Relaxed crystal structures

Na2AgSb (Cmcm), relaxed in r2SCAN:
{"group": "Cmcm", "cell": {"a": 9.239, "b": 7.913, "c": 5.739}, "sites": [["Na", "8g", 0.1773, 0.851, 0.25], ["Ag", "4b", 0, 0.5, 0], ["Sb", "4c", 0, 0.21, 0.25]]}

Li2AgSb (F-43m), relaxed in r2SCAN:
{"group": "F-43m", "cell": {"a": 6.614}, "sites": [["Sb", "4a", 0, 0, 0], ["Li", "4b", 0.5, 0.5, 0.5], ["Ag", "4c", 0.25, 0.25, 0.25], ["Li", "4d", 0.75, 0.75, 0.75]]}

Rb2AgSb (Cmcm), relaxed in r2SCAN:
{"group": "Cmcm", "cell": {"a": 11.01, "b": 8.456, "c": 6.541}, "sites": [["Rb", "8g", 0.1693, 0.8491, 0.25], ["Ag", "4b", 0, 0.5, 0], ["Sb", "4c", 0, 0.2458, 0.25]]}

Cs2AgSb (Cmcm), relaxed in r2SCAN:
{"group": "Cmcm", "cell": {"a": 11.671, "b": 8.492, "c": 6.863}, "sites": [["Cs", "8g", 0.1678, 0.8436, 0.25], ["Ag", "4b", 0, 0.5, 0], ["Sb", "4c", 0, 0.255, 0.25]]}

Cs3Ag3Sb2 (R-3m), relaxed in r2SCAN:
{"group": "R-3m", "cell": {"a": 6.712, "c": 23.225}, "sites": [["Cs", "3b", 0, 0, 0.5], ["Cs", "6c", 0, 0, 0.0864], ["Ag", "9e", 0.5, 0, 0], ["Sb", "6c", 0, 0, 0.252]]}

SrAgSb (P63/mmc), relaxed in r2SCAN:
{"group": "P6_3/mmc", "cell": {"a": 4.781, "c": 8.668}, "sites": [["Sr", "2a", 0, 0, 0], ["Ag", "2c", "1/3", "2/3", 0.25], ["Sb", "2d", "1/3", "2/3", 0.75]]}
